Relaxed structures from a DFT study of interstitial H next to interstitial N in SiC (P63mc)

They can include metastable forms and reference structures, such as a clean host or a free molecule. Learned potentials proposed many of the starting structures, and made any amorphous part.

A periodic cell (C200HNSi200, charge +1, net moment 1 μB), relaxed in DD-r2SCAN (15.1% exact exchange):
402
Lattice="15.3472 0 0 -7.6736 13.2911 0 0 0 20.0951" pbc="T T T"
Si 1.543 2.662 0
Si 0.006 5.321 0
Si -1.528 7.981 0
Si 7.677 7.978 -0.001
Si -6.132 10.637 0.002
Si 6.143 10.635 -0.001
C 6.251 0.065 1.747
C 0.008 0.006 1.882
C 3.102 0.005 1.876
C 9.244 0.016 1.861
C 12.292 0.007 1.877
C -1.526 2.663 1.883
C 1.545 2.655 1.891
C 4.613 2.661 1.883
C 7.705 2.682 1.861
C 10.759 2.668 1.876
C -3.062 5.323 1.883
C 0.005 5.32 1.886
C 3.073 5.317 1.884
C 6.144 5.319 1.881
C 9.221 5.327 1.877
C -4.596 7.98 1.882
C -1.533 7.986 1.891
C 1.536 7.978 1.884
C 4.605 7.976 1.883
C 7.676 7.977 1.886
C -6.131 10.638 1.899
C 0.006 10.641 1.883
C 3.074 10.637 1.881
C 6.142 10.635 1.886
C -3.049 10.66 1.876
Si -2.931 12.486 2.261
Si 0.003 1.775 2.514
Si 3.081 1.768 2.516
Si 6.178 1.807 2.467
Si 9.229 1.785 2.498
Si 12.287 1.777 2.509
Si -1.53 4.434 2.512
Si 1.539 4.431 2.513
Si 4.608 4.434 2.509
Si 7.687 4.446 2.502
Si 10.751 4.437 2.509
Si -3.066 7.09 2.514
Si 0.002 7.093 2.513
Si 3.07 7.09 2.511
Si 6.138 7.09 2.511
Si 9.211 7.091 2.511
Si -4.6 9.74 2.515
Si 1.539 9.749 2.509
Si 4.604 9.746 2.511
Si 7.67 9.745 2.516
Si -1.533 9.76 2.516
Si -6.144 12.413 2.515
Si 0.049 12.422 2.466
Si 3.089 12.41 2.502
Si 6.141 12.407 2.511
H -4.265 11.715 3.683
N -2.579 12.689 3.977
C 3.063 1.737 4.422
C -0.012 1.77 4.408
C 6.181 1.83 4.372
C 9.221 1.78 4.393
C 12.278 1.773 4.401
C -1.537 4.43 4.404
C 1.531 4.426 4.405
C 4.596 4.418 4.4
C 7.676 4.442 4.394
C 10.743 4.431 4.401
C -3.078 7.08 4.408
C -0.006 7.089 4.405
C 3.06 7.084 4.402
C 6.123 7.079 4.401
C 9.183 7.06 4.403
C -4.677 9.648 4.422
C 1.519 9.747 4.4
C 4.587 9.739 4.401
C 7.64 9.728 4.406
C -1.569 9.76 4.422
C -6.261 12.393 4.422
C 0.07 12.414 4.372
C 3.081 12.403 4.394
C 6.101 12.398 4.403
C -3.65 12.07 4.502
Si 9.253 0.009 5.016
Si 12.265 0.002 5.025
Si 15.267 0.003 5.041
Si 6.329 0.111 4.99
Si 4.607 2.649 5.024
Si 1.518 2.662 5.034
Si 7.703 2.694 5.016
Si 10.75 2.663 5.022
Si 13.805 2.662 5.028
Si -0.005 5.314 5.027
Si 3.065 5.313 5.025
Si 6.132 5.31 5.021
Si 9.203 5.306 5.025
Si 12.277 5.309 5.028
Si 10.705 7.905 5.041
Si -1.541 7.96 5.034
Si 1.529 7.973 5.025
Si 4.593 7.969 5.024
Si 7.654 7.957 5.027
Si -0.007 10.641 5.024
Si 3.06 10.631 5.021
Si 6.113 10.626 5.027
Si 9.152 10.601 5.046
Si 2.824 0.037 5.167
Si -3.161 10.403 5.167
C -1.569 13.272 6.848
C 15.319 0 6.925
C 1.521 2.655 6.918
C 4.597 2.651 6.903
C 7.667 2.654 6.9
C 10.737 2.656 6.907
C 13.803 2.656 6.913
C -0.006 5.313 6.91
C 3.062 5.311 6.908
C 6.13 5.309 6.905
C 9.199 5.305 6.91
C 12.271 5.31 6.913
C -1.545 7.965 6.918
C 1.526 7.972 6.908
C 4.594 7.97 6.907
C 7.661 7.965 6.91
C 10.729 7.951 6.925
C -0.011 10.631 6.903
C 3.058 10.63 6.905
C 6.124 10.628 6.91
C 9.187 10.621 6.923
C 1.527 13.289 6.9
C 4.589 13.29 6.91
C 3.015 0.004 6.987
C -3.094 10.584 6.987
Si 4.583 0.887 7.532
Si 7.666 0.882 7.525
Si 10.734 0.886 7.54
Si -0.012 3.546 7.545
Si 3.059 3.542 7.54
Si 6.132 3.541 7.535
Si 9.203 3.538 7.54
Si 12.27 3.541 7.542
Si -1.54 6.192 7.545
Si 1.528 6.199 7.539
Si 4.596 6.198 7.537
Si 7.664 6.193 7.539
Si -0.007 8.854 7.54
Si 3.061 8.857 7.537
Si 6.127 8.855 7.54
Si -1.545 11.501 7.532
Si 1.528 11.516 7.535
Si 4.591 11.517 7.539
Si 1.486 0.9 7.589
Si 13.789 0.887 7.55
Si 10.732 6.183 7.55
Si -3.083 8.813 7.589
Si 9.193 8.844 7.55
Si -4.637 11.501 7.576
Si 7.651 11.515 7.55
C 4.596 0.879 9.419
C 7.658 0.878 9.411
C 10.733 0.884 9.427
C 13.799 0.885 9.436
C -0.008 3.543 9.432
C 3.062 3.539 9.427
C 6.131 3.54 9.422
C 9.2 3.538 9.427
C 12.27 3.541 9.43
C -1.541 6.197 9.432
C 1.528 6.2 9.427
C 4.598 6.199 9.425
C 7.666 6.197 9.428
C 10.735 6.192 9.436
C -0.009 8.858 9.427
C 3.062 8.858 9.426
C 6.131 8.857 9.428
C 9.2 8.853 9.436
C -4.619 11.511 9.449
C -1.546 11.517 9.419
C 1.526 11.515 9.422
C 4.595 11.517 9.428
C 7.662 11.516 9.436
C 1.513 0.889 9.458
C -3.079 8.841 9.458
Si 4.597 2.655 10.046
Si 7.665 2.654 10.043
Si 3.064 5.314 10.049
Si 6.131 5.313 10.048
Si 1.529 7.972 10.049
Si 4.597 7.971 10.049
Si -0.007 10.63 10.046
Si 3.062 10.629 10.048
Si -1.545 13.286 10.047
Si 1.526 13.287 10.043
Si 1.524 2.663 10.062
Si 10.736 2.655 10.051
Si 13.804 2.657 10.055
Si -0.005 5.314 10.054
Si 9.2 5.309 10.052
Si 12.272 5.311 10.055
Si -1.537 7.965 10.062
Si 7.664 7.968 10.053
Si 10.73 7.961 10.065
Si -3.078 10.625 10.057
Si 6.128 10.628 10.053
Si 9.193 10.625 10.062
Si -4.616 13.289 10.057
Si 4.593 13.288 10.052
Si 7.655 13.288 10.065
C 3.065 -0.001 11.935
C 9.202 -0.001 11.925
C 1.53 2.66 11.94
C 4.599 2.656 11.928
C 7.669 2.655 11.925
C 10.74 2.657 11.931
C 13.809 2.658 11.936
C -0.003 5.316 11.936
C 3.065 5.315 11.932
C 6.134 5.314 11.929
C 9.204 5.314 11.933
C 12.275 5.315 11.936
C -1.536 7.971 11.94
C 1.531 7.973 11.932
C 4.599 7.973 11.931
C 7.668 7.972 11.935
C 10.736 7.97 11.942
C -3.073 10.63 11.935
C -0.005 10.631 11.928
C 3.064 10.631 11.929
C 6.133 10.63 11.935
C 9.201 10.629 11.94
C -1.54 13.289 11.927
C 4.599 13.289 11.933
C 7.666 13.289 11.942
Si -0.004 1.772 12.566
Si 3.066 1.773 12.562
Si 6.135 1.771 12.555
Si 9.205 1.771 12.555
Si 12.275 1.771 12.562
Si -1.537 4.43 12.565
Si 1.532 4.432 12.566
Si 4.6 4.43 12.558
Si 7.669 4.429 12.556
Si 10.74 4.429 12.562
Si -3.072 7.086 12.566
Si -0.001 7.087 12.566
Si 3.066 7.087 12.561
Si 6.134 7.087 12.561
Si 9.202 7.086 12.565
Si -4.609 9.744 12.565
Si -1.537 9.744 12.562
Si 1.531 9.745 12.558
Si 4.599 9.745 12.561
Si 7.667 9.744 12.565
Si -6.144 12.403 12.565
Si -3.073 12.404 12.56
Si -0.004 12.403 12.555
Si 3.065 12.403 12.556
Si 6.132 12.402 12.565
C 3.07 1.774 14.45
C 6.139 1.774 14.443
C 9.209 1.774 14.443
C 12.279 1.773 14.45
C 4.604 4.432 14.447
C 7.673 4.434 14.443
C 10.743 4.432 14.45
C -1.534 9.747 14.45
C 1.536 9.747 14.447
C -3.069 12.406 14.448
C 0.002 12.405 14.443
C 3.072 12.404 14.443
C 0 1.773 14.454
C -1.534 4.432 14.453
C 1.535 4.432 14.454
C -3.069 7.09 14.454
C 0.001 7.089 14.454
C 3.069 7.089 14.45
C 6.138 7.09 14.45
C 9.207 7.09 14.452
C -4.605 9.748 14.452
C 4.604 9.747 14.45
C 7.672 9.747 14.453
C -6.139 12.405 14.452
C 6.139 12.404 14.452
Si 0 0 15.072
Si 3.07 0.001 15.067
Si 6.142 0.002 15.061
Si 9.213 0 15.058
Si 12.279 0 15.068
Si -1.534 2.66 15.072
Si 1.536 2.66 15.071
Si 4.605 2.661 15.065
Si 7.675 2.664 15.058
Si 10.745 2.66 15.066
Si -3.068 5.318 15.072
Si 0.001 5.318 15.074
Si 3.07 5.318 15.071
Si 6.139 5.318 15.068
Si 9.209 5.319 15.068
Si -4.605 7.976 15.072
Si -1.533 7.976 15.071
Si 1.536 7.976 15.071
Si 4.604 7.975 15.071
Si 7.673 7.975 15.073
Si -6.14 10.633 15.071
Si -3.069 10.634 15.067
Si 0.003 10.633 15.065
Si 3.071 10.633 15.068
Si 6.138 10.633 15.073
C 6.149 0.006 16.943
C 9.222 0.001 16.938
C 4.609 2.665 16.947
C 7.681 2.671 16.938
C 10.75 2.663 16.949
C 0.007 10.635 16.947
C 0.005 0.001 16.956
C 3.073 0.003 16.951
C 12.285 0.002 16.951
C -1.529 2.661 16.956
C 1.539 2.661 16.955
C -3.065 5.321 16.956
C 0.004 5.319 16.958
C 3.073 5.319 16.955
C 6.143 5.321 16.952
C 9.213 5.323 16.951
C -4.601 7.979 16.956
C -1.531 7.978 16.956
C 1.538 7.977 16.955
C 4.607 7.977 16.956
C 7.677 7.978 16.957
C -6.136 10.635 16.956
C -3.066 10.636 16.951
C 3.074 10.635 16.952
C 6.143 10.635 16.957
Si 7.696 0.9 17.547
Si 1.539 0.89 17.578
Si 4.61 0.894 17.564
Si 10.754 0.891 17.572
Si 13.818 0.889 17.58
Si 0.005 3.547 17.584
Si 3.074 3.548 17.58
Si 6.145 3.549 17.574
Si 12.284 3.549 17.58
Si 9.217 3.552 17.572
Si -1.53 6.207 17.584
Si 1.539 6.206 17.583
Si 4.608 6.205 17.582
Si 7.678 6.206 17.581
Si 10.748 6.207 17.58
Si -3.065 8.864 17.578
Si 0.005 8.864 17.58
Si 3.073 8.864 17.582
Si 6.142 8.863 17.584
Si 9.211 8.864 17.584
Si -4.601 11.522 17.576
Si -1.526 11.521 17.564
Si 1.541 11.523 17.574
Si 4.609 11.522 17.581
Si 7.678 11.521 17.584
C 7.719 0.913 19.419
C 1.542 0.891 19.472
C 4.619 0.894 19.452
C 10.763 0.895 19.461
C 13.823 0.891 19.471
C 0.009 3.548 19.477
C 3.076 3.547 19.473
C 6.149 3.549 19.467
C 9.226 3.558 19.461
C 12.289 3.552 19.471
C -1.528 6.21 19.477
C 1.54 6.206 19.475
C 4.609 6.205 19.473
C 7.68 6.207 19.472
C 10.752 6.21 19.471
C -3.062 8.866 19.472
C 0.005 8.866 19.473
C 3.074 8.865 19.473
C 6.143 8.864 19.475
C 9.214 8.866 19.478
C -4.597 11.524 19.47
C -1.521 11.529 19.452
C 1.543 11.526 19.467
C 4.611 11.523 19.472
C 7.681 11.522 19.478
Si 6.196 0.034 19.998
Si 0.006 0.004 20.091
Si 3.078 0.01 20.069
Si 9.232 0.013 20.07
Si 12.29 0.006 20.087
Si -1.526 2.663 20.092
Si 4.613 2.664 20.084
Si 7.696 2.674 20.07
Si 10.757 2.667 20.085
Si -3.062 5.323 20.092
Si 3.075 5.32 20.093
Si 6.145 5.321 20.09
Si 9.219 5.325 20.087
Si -4.598 7.979 20.091
Si 1.54 7.978 20.093
Si 4.608 7.977 20.093
Si -3.057 10.637 20.069
Si 0.008 10.639 20.084
Si 3.076 10.637 20.09

A periodic cell (C200HNSi200), relaxed in DD-r2SCAN (15.1% exact exchange):
402
Lattice="15.3472 0 0 -7.6736 13.2911 0 0 0 20.0951" pbc="T T T"
Si 0.007 0.004 0
Si -1.525 2.663 -0.001
Si 1.545 2.659 0.005
Si -3.061 5.324 -0.001
Si 0.007 5.321 0.002
Si 3.075 5.319 0
Si -4.597 7.98 0
Si -1.53 7.984 0.005
Si 1.539 7.979 0
Si 4.607 7.977 0
Si 7.678 7.978 0.002
Si -6.132 10.638 0.008
Si 6.143 10.636 0.002
C 6.26 0.071 1.743
C 0.006 0.005 1.882
C 9.248 0.017 1.861
C 12.293 0.008 1.877
C -1.524 2.663 1.883
C 1.548 2.653 1.893
C 4.615 2.657 1.885
C 7.708 2.685 1.862
C 10.762 2.67 1.875
C -3.06 5.324 1.883
C 0.006 5.321 1.887
C 3.073 5.316 1.885
C 6.144 5.318 1.882
C 9.222 5.327 1.877
C -4.598 7.979 1.882
C -1.533 7.99 1.893
C 1.536 7.979 1.885
C 4.604 7.975 1.884
C 7.675 7.975 1.887
C -6.136 10.636 1.9
C 0.004 10.644 1.885
C 3.072 10.638 1.882
C 6.139 10.635 1.886
C -3.058 10.66 1.875
C -4.575 13.289 1.875
Si -2.917 12.493 2.321
Si 0.006 1.773 2.516
Si 3.087 1.754 2.523
Si 6.18 1.801 2.477
Si 9.231 1.786 2.501
Si 12.289 1.778 2.509
Si -1.529 4.434 2.513
Si 1.54 4.427 2.514
Si 4.609 4.429 2.511
Si 7.69 4.444 2.504
Si 10.753 4.438 2.509
Si -3.066 7.094 2.516
Si -0.001 7.096 2.514
Si 3.068 7.089 2.512
Si 6.137 7.088 2.512
Si 9.211 7.09 2.513
Si -4.601 9.743 2.524
Si 4.602 9.747 2.512
Si 7.67 9.745 2.518
Si -1.543 9.773 2.523
Si 1.535 9.753 2.511
Si -6.141 12.411 2.524
Si 0.045 12.427 2.477
Si 3.089 12.413 2.504
Si 6.141 12.408 2.513
H -4.26 11.719 3.707
N -2.542 12.71 3.948
C 3.066 1.732 4.423
C -0.011 1.769 4.409
C 9.232 1.786 4.395
C 12.282 1.775 4.402
C 6.208 1.851 4.376
C -1.535 4.431 4.405
C 1.531 4.424 4.406
C 4.597 4.416 4.401
C 7.682 4.449 4.395
C 10.747 4.434 4.402
C -3.078 7.082 4.409
C -0.008 7.09 4.406
C 3.059 7.083 4.403
C 6.121 7.077 4.402
C 9.179 7.055 4.404
C -4.692 9.629 4.424
C 1.518 9.748 4.401
C 4.585 9.738 4.402
C 7.634 9.725 4.407
C -1.572 9.765 4.423
C -6.286 12.389 4.424
C 0.102 12.426 4.376
C 3.089 12.404 4.395
C 6.094 12.398 4.404
C -3.648 12.072 4.533
Si 6.312 0.101 4.943
Si 9.263 0.013 5.016
Si 12.267 0.002 5.025
Si 4.617 2.637 5.016
Si -1.537 2.662 5.027
Si 1.527 2.653 5.031
Si 7.711 2.7 5.016
Si 10.755 2.666 5.022
Si -3.068 5.313 5.027
Si -0.003 5.315 5.026
Si 3.066 5.31 5.023
Si 6.133 5.307 5.019
Si 9.204 5.307 5.025
Si 10.7 7.906 5.039
Si -1.544 7.972 5.031
Si 1.526 7.976 5.023
Si 4.591 7.968 5.023
Si 7.653 7.956 5.025
Si 3.058 10.633 5.019
Si 6.112 10.626 5.025
Si 9.152 10.601 5.039
Si -0.013 10.656 5.017
Si 7.592 13.289 5.039
Si 2.842 0.004 5.146
Si -3.18 10.435 5.146
C -1.569 13.272 6.832
C 9.205 0.001 6.902
C 12.263 0 6.912
C 15.316 0.001 6.927
C 4.599 2.649 6.901
C 1.521 2.655 6.917
C 7.672 2.656 6.902
C 10.74 2.657 6.909
C 13.805 2.657 6.914
C -0.006 5.314 6.91
C 3.063 5.311 6.908
C 6.131 5.308 6.905
C 9.201 5.305 6.912
C 12.272 5.311 6.914
C 10.728 7.948 6.927
C -1.545 7.966 6.917
C 1.526 7.973 6.908
C 4.594 7.969 6.908
C 7.661 7.964 6.911
C -0.011 10.634 6.901
C 3.058 10.631 6.905
C 6.123 10.628 6.911
C 9.186 10.62 6.922
C 3.007 0.005 6.987
C -3.097 10.577 6.987
Si 4.582 0.879 7.518
Si 7.659 0.878 7.512
Si 10.734 0.887 7.54
Si 13.791 0.887 7.55
Si -0.009 3.545 7.542
Si 3.062 3.538 7.535
Si 6.133 3.537 7.531
Si 9.204 3.537 7.54
Si 12.272 3.542 7.542
Si -1.539 6.195 7.542
Si 1.529 6.2 7.537
Si 4.597 6.197 7.535
Si 7.665 6.192 7.537
Si 10.732 6.184 7.55
Si 9.195 8.845 7.547
Si -0.01 8.858 7.535
Si 3.06 8.858 7.535
Si 6.127 8.855 7.538
Si -1.553 11.504 7.518
Si 1.525 11.519 7.531
Si 4.591 11.518 7.537
Si 7.652 11.516 7.547
Si 1.49 0.896 7.584
Si -3.084 8.818 7.584
Si -4.634 11.503 7.568
C 4.596 0.878 9.415
C 7.657 0.877 9.407
C 10.733 0.885 9.428
C 13.798 0.886 9.437
C -0.008 3.544 9.432
C 3.062 3.539 9.426
C 6.131 3.539 9.421
C 9.202 3.538 9.428
C 12.271 3.541 9.431
C -1.54 6.197 9.432
C 1.529 6.2 9.427
C 4.598 6.199 9.425
C 7.667 6.196 9.428
C 10.735 6.191 9.437
C -0.009 8.858 9.426
C 3.062 8.858 9.425
C 6.131 8.857 9.428
C 9.2 8.853 9.436
C -4.621 11.51 9.447
C -1.547 11.517 9.415
C 1.526 11.516 9.421
C 4.595 11.517 9.428
C 7.662 11.517 9.436
C 1.51 0.89 9.458
C -3.079 8.839 9.458
Si 4.598 2.652 10.041
Si 7.664 2.651 10.039
Si 3.064 5.313 10.047
Si 6.132 5.311 10.045
Si 1.528 7.973 10.047
Si 4.597 7.971 10.047
Si -0.01 10.632 10.041
Si 3.061 10.63 10.045
Si -1.546 13.285 10.041
Si 1.524 13.288 10.039
Si 1.525 2.661 10.06
Si 10.737 2.656 10.05
Si 13.805 2.658 10.054
Si -0.005 5.314 10.052
Si 9.2 5.309 10.051
Si 12.273 5.311 10.054
Si -1.538 7.966 10.06
Si 7.664 7.968 10.051
Si 10.731 7.962 10.063
Si -3.079 10.624 10.051
Si 6.128 10.629 10.051
Si 9.194 10.625 10.059
Si -4.617 13.289 10.051
Si 4.593 13.289 10.051
Si 7.656 13.288 10.063
C 3.064 -0.001 11.934
C 9.202 -0.001 11.924
C 1.53 2.66 11.94
C 4.599 2.655 11.926
C 7.669 2.654 11.924
C 10.74 2.657 11.932
C 13.809 2.658 11.937
C -0.003 5.316 11.936
C 3.065 5.315 11.931
C 6.134 5.314 11.929
C 9.204 5.314 11.933
C 12.275 5.315 11.937
C -1.536 7.971 11.94
C 1.531 7.973 11.931
C 4.599 7.972 11.931
C 7.667 7.971 11.934
C 10.736 7.97 11.942
C -3.073 10.63 11.934
C -0.006 10.631 11.926
C 3.064 10.631 11.929
C 6.132 10.63 11.934
C 9.201 10.629 11.939
C -1.54 13.289 11.925
C 4.599 13.289 11.933
C 7.665 13.288 11.942
Si -0.004 1.772 12.566
Si 3.066 1.772 12.561
Si 6.135 1.77 12.553
Si 9.205 1.771 12.554
Si 12.275 1.771 12.561
Si -1.537 4.43 12.565
Si 1.532 4.431 12.565
Si 4.6 4.428 12.557
Si 7.669 4.428 12.555
Si 10.74 4.429 12.561
Si -3.072 7.087 12.566
Si -0.001 7.087 12.565
Si 3.066 7.087 12.56
Si 6.134 7.086 12.56
Si 9.202 7.086 12.565
Si -4.609 9.744 12.563
Si -1.538 9.745 12.561
Si 1.53 9.746 12.557
Si 4.599 9.745 12.56
Si 7.667 9.744 12.564
Si -6.144 12.403 12.563
Si -3.073 12.403 12.558
Si -0.005 12.404 12.553
Si 3.065 12.403 12.555
Si 6.132 12.402 12.565
C 3.07 1.773 14.449
C 6.139 1.774 14.442
C 9.21 1.774 14.442
C 12.279 1.773 14.45
C 4.604 4.432 14.446
C 7.673 4.434 14.443
C 10.744 4.433 14.45
C -1.534 9.748 14.449
C 1.535 9.747 14.446
C -3.069 12.406 14.446
C 0.001 12.405 14.442
C 3.072 12.404 14.443
C 0.001 1.773 14.454
C -1.534 4.432 14.453
C 1.535 4.432 14.454
C -3.069 7.09 14.454
C 0.001 7.089 14.454
C 3.069 7.089 14.45
C 6.138 7.089 14.45
C 9.207 7.09 14.453
C -4.605 9.748 14.451
C 4.604 9.746 14.45
C 7.672 9.746 14.453
C -6.139 12.405 14.451
C 6.139 12.404 14.453
Si 0.001 0 15.072
Si 3.07 0.001 15.068
Si 6.141 0.002 15.062
Si 9.213 0 15.059
Si 12.279 0 15.069
Si -1.533 2.659 15.073
Si 1.536 2.66 15.072
Si 4.605 2.661 15.066
Si 7.675 2.663 15.059
Si 10.745 2.66 15.066
Si -3.068 5.318 15.073
Si 0.001 5.318 15.075
Si 3.07 5.318 15.072
Si 6.139 5.318 15.068
Si 9.208 5.319 15.069
Si -4.605 7.976 15.073
Si -1.534 7.976 15.072
Si 1.536 7.976 15.072
Si 4.604 7.975 15.072
Si 7.672 7.975 15.073
Si -6.14 10.633 15.072
Si -3.069 10.634 15.068
Si 0.002 10.634 15.066
Si 3.07 10.633 15.068
Si 6.138 10.633 15.073
C 6.148 0.006 16.943
C 9.222 0.001 16.937
C 4.609 2.664 16.947
C 7.681 2.671 16.937
C 10.75 2.663 16.948
C 0.007 10.635 16.947
C 0.005 0.001 16.956
C 3.073 0.002 16.95
C 12.285 0.002 16.951
C -1.529 2.661 16.956
C 1.539 2.661 16.955
C -3.065 5.321 16.956
C 0.004 5.319 16.959
C 3.073 5.319 16.956
C 6.142 5.32 16.952
C 9.213 5.323 16.951
C -4.601 7.979 16.956
C -1.531 7.978 16.955
C 1.538 7.978 16.956
C 4.607 7.977 16.956
C 7.676 7.978 16.957
C -6.136 10.635 16.956
C -3.066 10.636 16.95
C 3.074 10.635 16.952
C 6.142 10.634 16.957
Si 7.695 0.899 17.549
Si 1.54 0.889 17.582
Si 4.609 0.892 17.569
Si 10.753 0.891 17.573
Si 13.819 0.889 17.582
Si 0.006 3.547 17.586
Si 3.074 3.547 17.583
Si 6.145 3.548 17.576
Si 12.285 3.549 17.581
Si 9.217 3.552 17.573
Si -1.53 6.207 17.586
Si 1.539 6.206 17.585
Si 4.608 6.205 17.583
Si 7.677 6.206 17.583
Si 10.748 6.208 17.582
Si -3.065 8.865 17.582
Si 0.004 8.865 17.583
Si 3.073 8.864 17.583
Si 6.142 8.863 17.586
Si 9.211 8.864 17.586
Si -4.601 11.522 17.58
Si -1.528 11.521 17.569
Si 1.54 11.523 17.576
Si 4.608 11.522 17.583
Si 7.678 11.521 17.586
C 7.72 0.913 19.417
C 1.542 0.89 19.471
C 4.617 0.893 19.453
C 10.763 0.896 19.46
C 13.824 0.891 19.471
C 0.01 3.548 19.477
C 3.077 3.546 19.474
C 6.149 3.548 19.468
C 9.226 3.558 19.46
C 12.291 3.552 19.47
C -1.527 6.211 19.477
C 1.541 6.207 19.475
C 4.609 6.205 19.474
C 7.68 6.207 19.473
C 10.752 6.211 19.471
C -3.063 8.867 19.471
C 0.005 8.868 19.474
C 3.073 8.865 19.474
C 6.143 8.864 19.476
C 9.213 8.866 19.478
C -4.599 11.522 19.469
C -1.523 11.528 19.453
C 1.542 11.527 19.468
C 4.61 11.523 19.473
C 7.68 11.521 19.478
Si 6.196 0.034 20.008
Si 3.078 0.006 20.083
Si 9.231 0.014 20.074
Si 12.29 0.007 20.089
Si 4.614 2.659 20.09
Si 7.697 2.672 20.074
Si 10.757 2.667 20.086
Si 6.145 5.319 20.093
Si 9.22 5.325 20.089
Si -3.061 10.638 20.083
Si 0.005 10.642 20.09
Si 3.074 10.638 20.093
